Relaxed structures from a DFT study of EtNH2 adsorbed on hydroxylated anatase TiO2(001), with 4.7 terminal OH per nm²

They can include metastable forms and reference structures, such as a clean host or a free molecule. Learned potentials proposed many of the starting structures, and made any amorphous part.

A slab (C2H19NO78Ti36), relaxed in r2SCAN+rVV10 with the first 63 atoms held:
136
Lattice="11.3252 0 0 0 11.3252 0 0 0 33" pbc="T T F"
H 8.209 0.358 5
H 1.219 0.565 5.51
H 5.074 3.08 5.616
O 7.602 0.597 5.709
H 11.316 2.146 5.725
O 0.296 0.587 5.818
O 3.492 0.589 5.821
H 3.692 1.567 5.768
H 7.426 2.144 5.76
O 11.254 3.138 5.788
O 4.137 3.077 5.883
O 7.269 3.125 5.881
O 0.017 5.879 6.621
O 3.733 5.895 6.627
O 7.56 5.909 6.598
O 11.28 9.149 6.622
O 3.805 9.166 6.598
O 7.571 9.197 6.658
Ti 11.31 4.165 7.205
Ti 3.755 10.856 7.22
Ti 7.536 10.867 7.233
Ti 3.772 4.221 7.28
Ti 7.527 4.213 7.252
Ti 11.322 10.812 7.269
Ti -0.001 7.499 7.414
Ti 3.772 7.538 7.405
Ti 7.549 7.511 7.417
O 9.453 11.131 7.65
O 5.666 11.151 7.643
O 1.909 3.917 7.657
O 9.411 4.004 7.693
O 5.644 4.198 7.778
O 5.663 7.532 7.775
O 9.434 7.519 7.785
O 1.884 7.566 7.78
O 1.871 10.9 7.752
O 3.765 3.738 9.233
O 7.541 3.722 9.218
O 11.323 3.737 9.187
O 7.551 11.246 9.197
O 11.315 11.25 9.237
O 3.781 11.277 9.204
O 3.774 7.502 9.328
O 7.546 7.479 9.333
O 11.324 7.494 9.337
Ti 1.874 3.714 9.639
Ti 9.431 3.734 9.633
Ti 5.655 11.305 9.639
Ti 9.438 11.298 9.65
Ti 5.659 3.75 9.663
Ti 1.887 7.501 9.727
Ti 5.658 7.518 9.728
Ti 9.437 7.51 9.728
Ti 1.89 11.271 9.658
O 1.877 1.839 10.058
O 5.665 1.846 10.059
O 9.434 1.844 10.06
O 1.883 5.615 10.093
O 5.657 5.631 10.125
O 9.435 5.617 10.103
O 1.894 9.389 10.119
O 5.66 9.404 10.093
O 9.427 9.398 10.096
O 5.663 11.298 11.628
O 9.424 11.281 11.604
O 1.89 3.726 11.671
O 5.644 3.728 11.693
O 9.436 3.723 11.683
O 1.871 7.514 11.665
O 5.67 7.518 11.696
O 9.43 7.505 11.694
O 1.889 11.294 11.658
Ti 1.878 9.416 12.038
Ti 5.671 9.416 12.033
Ti 9.425 9.403 12.033
Ti 5.678 1.844 12.114
Ti 9.418 1.834 12.072
Ti 1.883 1.866 12.097
Ti 1.873 5.619 12.089
Ti 5.664 5.595 12.123
Ti 9.431 5.583 12.128
O 3.772 9.409 12.426
O 7.548 9.425 12.438
O 11.317 9.413 12.436
O 0.004 1.831 12.513
O 7.549 1.873 12.51
O 3.771 5.632 12.527
O 11.32 5.597 12.542
O 3.763 1.825 12.557
O 7.539 5.616 12.585
O 9.45 1.353 13.952
O 1.888 6.071 13.977
O 1.886 9.383 13.99
O 5.656 9.424 13.979
O 9.432 9.422 13.989
O 5.668 1.557 14.057
O 1.859 1.706 14.101
O 5.619 5.792 14.114
O 9.455 5.815 14.092
Ti 3.772 9.409 14.336
Ti 7.547 9.38 14.377
Ti 11.317 9.395 14.357
Ti 7.585 1.339 14.512
Ti 3.772 1.417 14.506
Ti 11.311 1.378 14.463
Ti 0.01 6.082 14.513
Ti 3.76 6.1 14.473
Ti 7.547 6.024 14.565
O 3.81 7.773 15.133
O 0.048 11.042 15.147
O 3.757 11.061 15.138
O 7.53 7.735 15.157
O 11.293 7.771 15.162
O 7.515 10.968 15.239
O 7.798 2.413 15.839
O 10.886 2.543 15.834
H 0.058 4.038 15.946
H 7.679 3.956 15.924
O 0.335 4.998 15.899
O 3.346 4.957 15.875
O 3.853 2.467 15.982
H 9.927 2.573 16.017
H 3.673 3.459 15.951
O 7.557 4.955 15.967
H 2.385 4.97 16.067
H 5.688 0.035 17.015
H 6.731 2.209 17.009
H 5.05 2.269 17.112
N 5.91 1.998 17.655
H 8.009 0.269 17.87
C 5.878 0.538 17.963
H 5.99 2.564 18.495
C 7.188 0.084 18.564
H 5.029 0.355 18.622
H 7.152 10.338 18.761
H 7.397 0.594 19.508

A slab (C2H19NO78Ti36), relaxed in r2SCAN+rVV10 with the first 63 atoms held:
136
Lattice="11.3252 0 0 0 11.3252 0 0 0 33" pbc="T T F"
H 8.209 0.358 5
H 1.219 0.565 5.51
H 5.074 3.08 5.616
O 7.602 0.597 5.709
H 11.316 2.146 5.725
O 0.296 0.587 5.818
O 3.492 0.589 5.821
H 3.692 1.567 5.768
H 7.426 2.144 5.76
O 11.254 3.138 5.788
O 4.137 3.077 5.883
O 7.269 3.125 5.881
O 0.017 5.879 6.621
O 3.733 5.895 6.627
O 7.56 5.909 6.598
O 11.28 9.149 6.622
O 3.805 9.166 6.598
O 7.571 9.197 6.658
Ti 11.31 4.165 7.205
Ti 3.755 10.856 7.22
Ti 7.536 10.867 7.233
Ti 3.772 4.221 7.28
Ti 7.527 4.213 7.252
Ti 11.322 10.812 7.269
Ti -0.001 7.499 7.414
Ti 3.772 7.538 7.405
Ti 7.549 7.511 7.417
O 9.453 11.131 7.65
O 5.666 11.151 7.643
O 1.909 3.917 7.657
O 9.411 4.004 7.693
O 5.644 4.198 7.778
O 5.663 7.532 7.775
O 9.434 7.519 7.785
O 1.884 7.566 7.78
O 1.871 10.9 7.752
O 3.765 3.738 9.233
O 7.541 3.722 9.218
O 11.323 3.737 9.187
O 7.551 11.246 9.197
O 11.315 11.25 9.237
O 3.781 11.277 9.204
O 3.774 7.502 9.328
O 7.546 7.479 9.333
O 11.324 7.494 9.337
Ti 1.874 3.714 9.639
Ti 9.431 3.734 9.633
Ti 5.655 11.305 9.639
Ti 9.438 11.298 9.65
Ti 5.659 3.75 9.663
Ti 1.887 7.501 9.727
Ti 5.658 7.518 9.728
Ti 9.437 7.51 9.728
Ti 1.89 11.271 9.658
O 1.877 1.839 10.058
O 5.665 1.846 10.059
O 9.434 1.844 10.06
O 1.883 5.615 10.093
O 5.657 5.631 10.125
O 9.435 5.617 10.103
O 1.894 9.389 10.119
O 5.66 9.404 10.093
O 9.427 9.398 10.096
O 5.619 11.292 11.619
O 9.437 11.288 11.633
O 1.841 3.721 11.662
O 5.717 3.72 11.675
O 9.443 3.722 11.682
O 1.89 7.51 11.675
O 5.645 7.513 11.709
O 9.438 7.512 11.685
O 1.906 11.297 11.661
Ti 1.912 9.414 12.047
Ti 9.412 9.412 12.027
Ti 5.663 1.837 12.076
Ti 1.894 1.866 12.094
Ti 9.434 1.859 12.083
Ti 1.889 5.612 12.092
Ti 5.693 5.582 12.114
Ti 9.449 5.604 12.122
Ti 5.594 9.411 12.054
O 7.52 9.404 12.422
O 11.314 9.396 12.425
O 7.569 1.774 12.486
O 11.32 1.771 12.533
O 3.766 1.891 12.515
O 0.003 5.615 12.539
O 3.791 5.565 12.493
O 3.749 9.396 12.476
O 7.567 5.646 12.559
O 5.694 1.612 13.993
O 1.91 5.981 13.988
O 1.871 9.42 14.005
O 9.414 9.414 13.983
O 5.628 9.512 14.004
O 9.425 1.716 14.088
O 1.871 1.81 14.104
O 5.67 5.611 14.102
O 9.469 5.863 14.077
Ti 7.497 9.398 14.322
Ti 11.284 9.416 14.317
Ti 3.812 5.98 14.442
Ti 7.559 1.399 14.467
Ti 0.021 1.451 14.489
Ti 3.808 1.543 14.506
Ti 0.03 6.098 14.509
Ti 3.713 9.426 14.492
Ti 7.568 6.031 14.553
O 3.982 7.651 14.934
O 3.799 11.192 15.033
O 7.477 7.754 15.093
O 0.009 11.098 15.085
O 7.573 11.063 15.11
O 0.025 7.803 15.151
O 7.319 2.486 15.95
O 0.274 5.053 15.925
O 4.059 2.512 15.986
O 11.201 2.521 16.009
H 0.136 4.064 15.999
O 3.394 4.992 15.963
O 7.655 5.057 16.018
H 3.857 3.486 16.077
H 7.607 4.066 16.065
H 6.393 2.486 16.249
H 2.442 4.97 16.163
H 10.375 2.436 16.501
H 2.089 8.61 16.5
N 2.843 9.29 16.565
H 5.555 9.799 16.793
H 2.427 10.198 16.758
H 4.096 7.886 17.447
C 3.773 8.908 17.652
C 4.964 9.844 17.71
H 4.653 10.882 17.847
H 5.615 9.566 18.538
H 3.243 8.905 18.61

A slab (C2H19NO78Ti36), relaxed in r2SCAN+rVV10 with the first 63 atoms held:
136
Lattice="11.3252 0 0 0 11.3252 0 0 0 33" pbc="T T F"
H 8.209 0.358 5
H 1.219 0.565 5.51
H 5.074 3.08 5.616
O 7.602 0.597 5.709
H 11.316 2.146 5.725
O 0.296 0.587 5.818
O 3.492 0.589 5.821
H 3.692 1.567 5.768
H 7.426 2.144 5.76
O 11.254 3.138 5.788
O 4.137 3.077 5.883
O 7.269 3.125 5.881
O 0.017 5.879 6.621
O 3.733 5.895 6.627
O 7.56 5.909 6.598
O 11.28 9.149 6.622
O 3.805 9.166 6.598
O 7.571 9.197 6.658
Ti 11.31 4.165 7.205
Ti 3.755 10.856 7.22
Ti 7.536 10.867 7.233
Ti 3.772 4.221 7.28
Ti 7.527 4.213 7.252
Ti 11.322 10.812 7.269
Ti -0.001 7.499 7.414
Ti 3.772 7.538 7.405
Ti 7.549 7.511 7.417
O 9.453 11.131 7.65
O 5.666 11.151 7.643
O 1.909 3.917 7.657
O 9.411 4.004 7.693
O 5.644 4.198 7.778
O 5.663 7.532 7.775
O 9.434 7.519 7.785
O 1.884 7.566 7.78
O 1.871 10.9 7.752
O 3.765 3.738 9.233
O 7.541 3.722 9.218
O 11.323 3.737 9.187
O 7.551 11.246 9.197
O 11.315 11.25 9.237
O 3.781 11.277 9.204
O 3.774 7.502 9.328
O 7.546 7.479 9.333
O 11.324 7.494 9.337
Ti 1.874 3.714 9.639
Ti 9.431 3.734 9.633
Ti 5.655 11.305 9.639
Ti 9.438 11.298 9.65
Ti 5.659 3.75 9.663
Ti 1.887 7.501 9.727
Ti 5.658 7.518 9.728
Ti 9.437 7.51 9.728
Ti 1.89 11.271 9.658
O 1.877 1.839 10.058
O 5.665 1.846 10.059
O 9.434 1.844 10.06
O 1.883 5.615 10.093
O 5.657 5.631 10.125
O 9.435 5.617 10.103
O 1.894 9.389 10.119
O 5.66 9.404 10.093
O 9.427 9.398 10.096
O 5.635 11.285 11.605
O 9.455 11.296 11.643
O 1.9 3.722 11.662
O 5.662 3.719 11.695
O 9.377 3.724 11.659
O 1.879 7.511 11.668
O 5.655 7.521 11.701
O 9.46 7.503 11.697
O 1.875 11.297 11.665
Ti 1.859 9.413 12.048
Ti 5.676 9.41 12.03
Ti 5.633 1.825 12.078
Ti 1.873 1.867 12.095
Ti 9.404 1.867 12.079
Ti 1.882 5.616 12.085
Ti 5.67 5.588 12.118
Ti 9.423 5.591 12.117
Ti 9.495 9.412 12.053
O 3.776 9.415 12.437
O 7.568 9.409 12.421
O 3.748 1.823 12.539
O 7.523 1.775 12.485
O 11.3 1.863 12.503
O 11.321 5.544 12.512
O 3.779 5.622 12.521
O 0.02 9.394 12.469
O 7.533 5.653 12.559
O 5.648 1.458 13.992
O 1.893 6.038 13.973
O 1.89 9.357 14.014
O 9.463 9.408 13.998
O 5.68 9.496 13.987
O 1.86 1.794 14.104
O 9.373 1.836 14.068
O 5.632 5.745 14.117
O 9.438 5.698 14.073
Ti 3.808 9.422 14.332
Ti 7.592 9.399 14.323
Ti 3.764 1.424 14.517
Ti 7.529 1.399 14.459
Ti 11.294 1.549 14.462
Ti 11.323 5.982 14.476
Ti 3.771 6.083 14.466
Ti 0.05 9.377 14.486
Ti 7.553 6.028 14.559
O 11.185 11.207 14.9
O 11.163 7.658 15.037
O 3.843 7.769 15.102
O 7.548 7.752 15.091
O 7.627 11.066 15.109
O 3.668 11.056 15.157
O 4.036 2.482 15.921
O 7.207 2.497 15.914
O 0.364 4.984 15.92
O 3.367 4.97 15.883
H 3.823 3.459 15.979
O 7.579 5.061 16.032
O 11.164 2.494 16.077
H 0.167 4.011 16.058
H 7.512 4.071 16.068
H 2.406 4.939 16.068
H 6.273 2.482 16.19
H 1.584 10.272 16.471
H 10.344 2.411 16.575
N 0.839 9.586 16.592
H 2.03 7.883 16.695
H 0.126 10.071 17.132
C 1.342 8.419 17.349
H 0.495 7.758 17.531
H 2.889 9.464 18.444
C 2.032 8.816 18.641
H 2.397 7.929 19.161
H 1.351 9.345 19.312

A slab (C2H19NO78Ti36), relaxed in r2SCAN+rVV10 with the first 63 atoms held:
136
Lattice="11.3252 0 0 0 11.3252 0 0 0 33" pbc="T T F"
H 8.209 0.358 5
H 1.219 0.565 5.51
H 5.074 3.08 5.616
O 7.602 0.597 5.709
H 11.316 2.146 5.725
O 0.296 0.587 5.818
O 3.492 0.589 5.821
H 3.692 1.567 5.768
H 7.426 2.144 5.76
O 11.254 3.138 5.788
O 4.137 3.077 5.883
O 7.269 3.125 5.881
O 0.017 5.879 6.621
O 3.733 5.895 6.627
O 7.56 5.909 6.598
O 11.28 9.149 6.622
O 3.805 9.166 6.598
O 7.571 9.197 6.658
Ti 11.31 4.165 7.205
Ti 3.755 10.856 7.22
Ti 7.536 10.867 7.233
Ti 3.772 4.221 7.28
Ti 7.527 4.213 7.252
Ti 11.322 10.812 7.269
Ti -0.001 7.499 7.414
Ti 3.772 7.538 7.405
Ti 7.549 7.511 7.417
O 9.453 11.131 7.65
O 5.666 11.151 7.643
O 1.909 3.917 7.657
O 9.411 4.004 7.693
O 5.644 4.198 7.778
O 5.663 7.532 7.775
O 9.434 7.519 7.785
O 1.884 7.566 7.78
O 1.871 10.9 7.752
O 3.765 3.738 9.233
O 7.541 3.722 9.218
O 11.323 3.737 9.187
O 7.551 11.246 9.197
O 11.315 11.25 9.237
O 3.781 11.277 9.204
O 3.774 7.502 9.328
O 7.546 7.479 9.333
O 11.324 7.494 9.337
Ti 1.874 3.714 9.639
Ti 9.431 3.734 9.633
Ti 5.655 11.305 9.639
Ti 9.438 11.298 9.65
Ti 5.659 3.75 9.663
Ti 1.887 7.501 9.727
Ti 5.658 7.518 9.728
Ti 9.437 7.51 9.728
Ti 1.89 11.271 9.658
O 1.877 1.839 10.058
O 5.665 1.846 10.059
O 9.434 1.844 10.06
O 1.883 5.615 10.093
O 5.657 5.631 10.125
O 9.435 5.617 10.103
O 1.894 9.389 10.119
O 5.66 9.404 10.093
O 9.427 9.398 10.096
O 5.641 11.283 11.598
O 9.442 11.299 11.639
O 1.876 3.726 11.675
O 5.673 3.726 11.692
O 9.416 3.729 11.681
O 1.875 7.511 11.675
O 5.658 7.516 11.698
O 9.442 7.51 11.686
O 1.885 11.295 11.653
Ti 1.874 9.412 12.044
Ti 5.654 9.409 12.029
Ti 9.447 9.416 12.031
Ti 5.645 1.826 12.068
Ti 1.87 1.852 12.116
Ti 9.449 1.863 12.107
Ti 1.875 5.605 12.095
Ti 5.663 5.588 12.116
Ti 9.441 5.6 12.12
O 3.768 9.424 12.436
O 7.546 9.425 12.418
O 11.323 9.433 12.439
O 7.543 1.814 12.505
O 3.771 1.863 12.527
O 3.78 5.632 12.528
O 11.319 5.612 12.541
O 11.311 1.858 12.554
O 7.54 5.645 12.57
O 5.663 1.353 13.95
O 1.895 5.984 14.004
O 1.883 9.373 13.998
O 5.663 9.419 13.979
O 9.431 9.365 13.974
O 1.909 1.6 14.066
O 9.383 1.655 14.098
O 5.639 5.734 14.125
O 9.446 5.841 14.078
Ti 7.549 9.37 14.33
Ti 7.526 1.333 14.438
Ti 3.769 9.395 14.353
Ti 11.319 9.407 14.38
Ti 3.785 1.368 14.493
Ti 7.556 6.038 14.534
Ti 0.012 6.085 14.523
Ti 3.773 6.065 14.483
Ti 0.003 1.418 14.572
O 3.816 7.736 15.122
O 7.528 7.73 15.127
O 7.595 11.009 15.133
O 11.303 7.762 15.18
O 3.75 11.014 15.168
O 11.292 11.011 15.194
O 7.091 2.443 15.892
O -0.001 2.492 15.9
O 4.134 2.46 15.868
H 3.876 3.426 15.94
H 0.205 3.98 15.874
H 7.323 4.039 15.917
O 3.425 4.927 15.908
O 0.216 4.998 15.921
O 7.609 4.987 15.993
H 6.124 2.415 16.058
H 2.484 4.923 16.152
H 10.138 2.883 16.822
H 9.126 4.21 17.088
H 8.498 2.718 17.231
N 9.342 3.266 17.432
H 0.492 3.624 18.521
H 10.866 5.09 18.761
C 9.721 3.259 18.868
C 10.99 4.056 19.085
H 9.854 2.216 19.156
H 8.885 3.667 19.437
H 11.25 4.052 20.143

A slab (C2H19NO78Ti36), relaxed in r2SCAN+rVV10 with the first 63 atoms held:
136
Lattice="11.3252 0 0 0 11.3252 0 0 0 33" pbc="T T F"
H 8.209 0.358 5
H 1.219 0.565 5.51
H 5.074 3.08 5.616
O 7.602 0.597 5.709
H 11.316 2.146 5.725
O 0.296 0.587 5.818
O 3.492 0.589 5.821
H 3.692 1.567 5.768
H 7.426 2.144 5.76
O 11.254 3.138 5.788
O 4.137 3.077 5.883
O 7.269 3.125 5.881
O 0.017 5.879 6.621
O 3.733 5.895 6.627
O 7.56 5.909 6.598
O 11.28 9.149 6.622
O 3.805 9.166 6.598
O 7.571 9.197 6.658
Ti 11.31 4.165 7.205
Ti 3.755 10.856 7.22
Ti 7.536 10.867 7.233
Ti 3.772 4.221 7.28
Ti 7.527 4.213 7.252
Ti 11.322 10.812 7.269
Ti -0.001 7.499 7.414
Ti 3.772 7.538 7.405
Ti 7.549 7.511 7.417
O 9.453 11.131 7.65
O 5.666 11.151 7.643
O 1.909 3.917 7.657
O 9.411 4.004 7.693
O 5.644 4.198 7.778
O 5.663 7.532 7.775
O 9.434 7.519 7.785
O 1.884 7.566 7.78
O 1.871 10.9 7.752
O 3.765 3.738 9.233
O 7.541 3.722 9.218
O 11.323 3.737 9.187
O 7.551 11.246 9.197
O 11.315 11.25 9.237
O 3.781 11.277 9.204
O 3.774 7.502 9.328
O 7.546 7.479 9.333
O 11.324 7.494 9.337
Ti 1.874 3.714 9.639
Ti 9.431 3.734 9.633
Ti 5.655 11.305 9.639
Ti 9.438 11.298 9.65
Ti 5.659 3.75 9.663
Ti 1.887 7.501 9.727
Ti 5.658 7.518 9.728
Ti 9.437 7.51 9.728
Ti 1.89 11.271 9.658
O 1.877 1.839 10.058
O 5.665 1.846 10.059
O 9.434 1.844 10.06
O 1.883 5.615 10.093
O 5.657 5.631 10.125
O 9.435 5.617 10.103
O 1.894 9.389 10.119
O 5.66 9.404 10.093
O 9.427 9.398 10.096
O 5.64 11.283 11.598
O 9.442 11.299 11.64
O 1.875 3.726 11.675
O 5.673 3.726 11.692
O 9.416 3.729 11.681
O 1.875 7.511 11.674
O 5.657 7.516 11.698
O 9.442 7.51 11.686
O 1.883 11.295 11.653
Ti 1.873 9.412 12.044
Ti 5.653 9.409 12.03
Ti 9.446 9.416 12.031
Ti 5.644 1.826 12.069
Ti 1.868 1.852 12.117
Ti 9.448 1.863 12.108
Ti 1.874 5.605 12.094
Ti 5.662 5.587 12.116
Ti 9.441 5.6 12.12
O 3.768 9.424 12.436
O 7.546 9.425 12.418
O 11.322 9.432 12.44
O 7.542 1.814 12.505
O 3.77 1.863 12.527
O 3.779 5.631 12.528
O 11.319 5.612 12.541
O 11.31 1.858 12.555
O 7.539 5.646 12.569
O 5.662 1.352 13.95
O 1.895 5.989 14.003
O 1.882 9.373 13.998
O 5.662 9.42 13.98
O 9.43 9.366 13.974
O 1.908 1.603 14.068
O 9.382 1.657 14.099
O 5.638 5.735 14.124
O 9.445 5.841 14.078
Ti 7.548 9.371 14.33
Ti 7.525 1.334 14.439
Ti 3.768 9.396 14.353
Ti 11.319 9.407 14.38
Ti 3.784 1.369 14.493
Ti 7.555 6.039 14.532
Ti 0.012 6.086 14.521
Ti 3.772 6.066 14.482
Ti 0.001 1.42 14.576
O 3.816 7.737 15.122
O 7.527 7.73 15.127
O 7.594 11.009 15.134
O 11.302 7.763 15.181
O 3.748 11.015 15.168
O 11.292 11.011 15.194
O 7.088 2.444 15.891
O 4.135 2.461 15.868
O 11.322 2.491 15.906
H 3.875 3.426 15.939
H 0.204 3.976 15.872
H 7.317 4.039 15.914
O 3.423 4.926 15.905
O 0.219 4.995 15.915
O 7.607 4.986 15.991
H 6.121 2.415 16.056
H 2.48 4.922 16.146
H 10.141 2.895 16.843
H 9.097 4.21 17.05
H 8.504 2.711 17.247
N 9.335 3.284 17.434
H 0.453 3.789 18.539
H 10.763 5.22 18.713
C 9.694 3.349 18.874
C 10.925 4.205 19.076
H 9.862 2.325 19.207
H 8.833 3.747 19.413
H 11.171 4.25 20.137

A slab (C2H19NO78Ti36), relaxed in r2SCAN+rVV10 with the first 63 atoms held:
136
Lattice="11.3252 0 0 0 11.3252 0 0 0 33" pbc="T T F"
H 8.209 0.358 5
H 1.219 0.565 5.51
H 5.074 3.08 5.616
O 7.602 0.597 5.709
H 11.316 2.146 5.725
O 0.296 0.587 5.818
O 3.492 0.589 5.821
H 3.692 1.567 5.768
H 7.426 2.144 5.76
O 11.254 3.138 5.788
O 4.137 3.077 5.883
O 7.269 3.125 5.881
O 0.017 5.879 6.621
O 3.733 5.895 6.627
O 7.56 5.909 6.598
O 11.28 9.149 6.622
O 3.805 9.166 6.598
O 7.571 9.197 6.658
Ti 11.31 4.165 7.205
Ti 3.755 10.856 7.22
Ti 7.536 10.867 7.233
Ti 3.772 4.221 7.28
Ti 7.527 4.213 7.252
Ti 11.322 10.812 7.269
Ti -0.001 7.499 7.414
Ti 3.772 7.538 7.405
Ti 7.549 7.511 7.417
O 9.453 11.131 7.65
O 5.666 11.151 7.643
O 1.909 3.917 7.657
O 9.411 4.004 7.693
O 5.644 4.198 7.778
O 5.663 7.532 7.775
O 9.434 7.519 7.785
O 1.884 7.566 7.78
O 1.871 10.9 7.752
O 3.765 3.738 9.233
O 7.541 3.722 9.218
O 11.323 3.737 9.187
O 7.551 11.246 9.197
O 11.315 11.25 9.237
O 3.781 11.277 9.204
O 3.774 7.502 9.328
O 7.546 7.479 9.333
O 11.324 7.494 9.337
Ti 1.874 3.714 9.639
Ti 9.431 3.734 9.633
Ti 5.655 11.305 9.639
Ti 9.438 11.298 9.65
Ti 5.659 3.75 9.663
Ti 1.887 7.501 9.727
Ti 5.658 7.518 9.728
Ti 9.437 7.51 9.728
Ti 1.89 11.271 9.658
O 1.877 1.839 10.058
O 5.665 1.846 10.059
O 9.434 1.844 10.06
O 1.883 5.615 10.093
O 5.657 5.631 10.125
O 9.435 5.617 10.103
O 1.894 9.389 10.119
O 5.66 9.404 10.093
O 9.427 9.398 10.096
O 5.634 11.285 11.607
O 9.456 11.296 11.644
O 1.901 3.721 11.662
O 5.661 3.72 11.696
O 9.378 3.724 11.66
O 1.877 7.511 11.669
O 5.662 7.521 11.699
O 9.457 7.503 11.697
O 1.879 11.297 11.663
Ti 1.861 9.413 12.047
Ti 5.676 9.41 12.03
Ti 5.635 1.826 12.078
Ti 1.874 1.866 12.096
Ti 9.406 1.868 12.078
Ti 1.882 5.614 12.085
Ti 5.667 5.591 12.12
Ti 9.422 5.593 12.119
Ti 9.496 9.411 12.053
O 3.78 9.408 12.436
O 7.569 9.412 12.423
O 3.748 1.824 12.541
O 7.525 1.775 12.484
O 11.301 1.861 12.505
O 11.319 5.545 12.511
O 3.781 5.628 12.522
O 0.02 9.396 12.467
O 7.531 5.647 12.565
O 5.652 1.461 13.993
O 1.894 6.023 13.972
O 1.893 9.381 14.004
O 9.466 9.393 13.999
O 5.68 9.479 13.99
O 1.86 1.786 14.105
O 9.374 1.838 14.069
O 9.439 5.712 14.074
O 5.628 5.769 14.119
Ti 3.809 9.422 14.334
Ti 7.593 9.396 14.324
Ti 3.766 1.424 14.518
Ti 7.532 1.397 14.457
Ti 11.294 1.544 14.464
Ti 0 5.979 14.478
Ti 3.765 6.091 14.472
Ti 0.054 9.384 14.483
Ti 7.553 6.032 14.56
O 11.174 11.203 14.905
O 11.2 7.655 15.042
O 3.802 7.777 15.123
O 7.553 7.754 15.103
O 7.631 11.063 15.107
O 3.678 11.056 15.156
O 4.036 2.479 15.924
O 7.216 2.492 15.916
O 0.358 4.975 15.918
O 3.376 4.962 15.88
H 3.831 3.458 15.979
O 7.579 5.057 16.027
O 11.159 2.486 16.081
H 0.164 4.003 16.056
H 7.519 4.066 16.064
H 2.416 4.929 16.07
H 6.283 2.476 16.196
N 0.934 9.536 16.549
H 1.676 10.229 16.473
H 10.328 2.42 16.564
H 1.37 8.636 16.734
H 9.572 8.921 16.866
H 10.979 10.906 17.439
C 0.018 9.9 17.654
C 10.191 8.922 17.765
H 10.547 7.9 17.913
H 9.557 9.19 18.609
H 0.575 9.944 18.596

A slab (C2H19NO78Ti36), relaxed in r2SCAN+rVV10 with the first 63 atoms held:
136
Lattice="11.3252 0 0 0 11.3252 0 0 0 33" pbc="T T F"
H 8.209 0.358 5
H 1.219 0.565 5.51
H 5.074 3.08 5.616
O 7.602 0.597 5.709
H 11.316 2.146 5.725
O 0.296 0.587 5.818
O 3.492 0.589 5.821
H 3.692 1.567 5.768
H 7.426 2.144 5.76
O 11.254 3.138 5.788
O 4.137 3.077 5.883
O 7.269 3.125 5.881
O 0.017 5.879 6.621
O 3.733 5.895 6.627
O 7.56 5.909 6.598
O 11.28 9.149 6.622
O 3.805 9.166 6.598
O 7.571 9.197 6.658
Ti 11.31 4.165 7.205
Ti 3.755 10.856 7.22
Ti 7.536 10.867 7.233
Ti 3.772 4.221 7.28
Ti 7.527 4.213 7.252
Ti 11.322 10.812 7.269
Ti -0.001 7.499 7.414
Ti 3.772 7.538 7.405
Ti 7.549 7.511 7.417
O 9.453 11.131 7.65
O 5.666 11.151 7.643
O 1.909 3.917 7.657
O 9.411 4.004 7.693
O 5.644 4.198 7.778
O 5.663 7.532 7.775
O 9.434 7.519 7.785
O 1.884 7.566 7.78
O 1.871 10.9 7.752
O 3.765 3.738 9.233
O 7.541 3.722 9.218
O 11.323 3.737 9.187
O 7.551 11.246 9.197
O 11.315 11.25 9.237
O 3.781 11.277 9.204
O 3.774 7.502 9.328
O 7.546 7.479 9.333
O 11.324 7.494 9.337
Ti 1.874 3.714 9.639
Ti 9.431 3.734 9.633
Ti 5.655 11.305 9.639
Ti 9.438 11.298 9.65
Ti 5.659 3.75 9.663
Ti 1.887 7.501 9.727
Ti 5.658 7.518 9.728
Ti 9.437 7.51 9.728
Ti 1.89 11.271 9.658
O 1.877 1.839 10.058
O 5.665 1.846 10.059
O 9.434 1.844 10.06
O 1.883 5.615 10.093
O 5.657 5.631 10.125
O 9.435 5.617 10.103
O 1.894 9.389 10.119
O 5.66 9.404 10.093
O 9.427 9.398 10.096
O 5.641 11.29 11.609
O 9.42 11.296 11.64
O 1.875 3.723 11.674
O 5.636 3.72 11.685
O 9.485 3.721 11.659
O 1.888 7.517 11.665
O 5.676 7.514 11.705
O 9.404 7.503 11.7
O 1.889 11.29 11.657
Ti 1.863 9.414 12.038
Ti 5.677 9.41 12.039
Ti 5.65 1.831 12.076
Ti 1.889 1.862 12.095
Ti 9.443 1.864 12.082
Ti 1.893 5.621 12.088
Ti 5.682 5.585 12.12
Ti 9.453 5.589 12.117
Ti 9.364 9.411 12.053
O 3.758 9.402 12.437
O 11.296 9.383 12.428
O 0.006 1.77 12.528
O 3.755 1.826 12.535
O 7.556 1.852 12.474
O 0.021 5.628 12.523
O 3.787 5.63 12.525
O 7.557 5.551 12.546
O 7.518 9.427 12.463
O 5.67 1.503 13.979
O 1.913 6.077 13.981
O 1.859 9.411 14.005
O 9.399 9.444 13.997
O 5.646 9.505 13.989
O 1.88 1.752 14.109
O 9.438 1.829 14.075
O 5.643 5.729 14.116
O 9.491 5.692 14.073
Ti 3.731 9.436 14.335
Ti 11.266 9.405 14.322
Ti 7.566 1.495 14.439
Ti 3.794 1.435 14.516
Ti 0.014 1.455 14.497
Ti 7.593 5.94 14.531
Ti 0.028 6.077 14.502
Ti 3.789 6.105 14.469
Ti 7.479 9.419 14.485
O 7.662 7.65 14.929
O 7.704 11.181 15.033
O 3.873 7.793 15.127
O 11.254 7.777 15.123
O 11.279 11.107 15.067
O 3.748 11.07 15.155
O 4.069 2.498 15.919
O 7.189 2.545 15.924
O 0.359 5.03 15.906
O 3.399 4.98 15.879
O 11.26 2.505 16.035
H 3.848 3.473 15.974
H 0.191 4.047 15.998
H 6.239 2.559 16.142
H 2.445 4.972 16.095
O 7.62 5.092 16.091
H 7.538 4.107 16.16
H 5.8 8.673 16.458
N 6.575 9.327 16.545
H 10.488 2.39 16.602
H 6.184 10.245 16.741
H 9.315 9.654 16.823
H 7.724 7.846 17.442
C 7.463 8.885 17.646
C 8.711 9.741 17.729
H 8.465 10.797 17.862
H 6.918 8.914 18.595
H 9.326 9.42 18.57
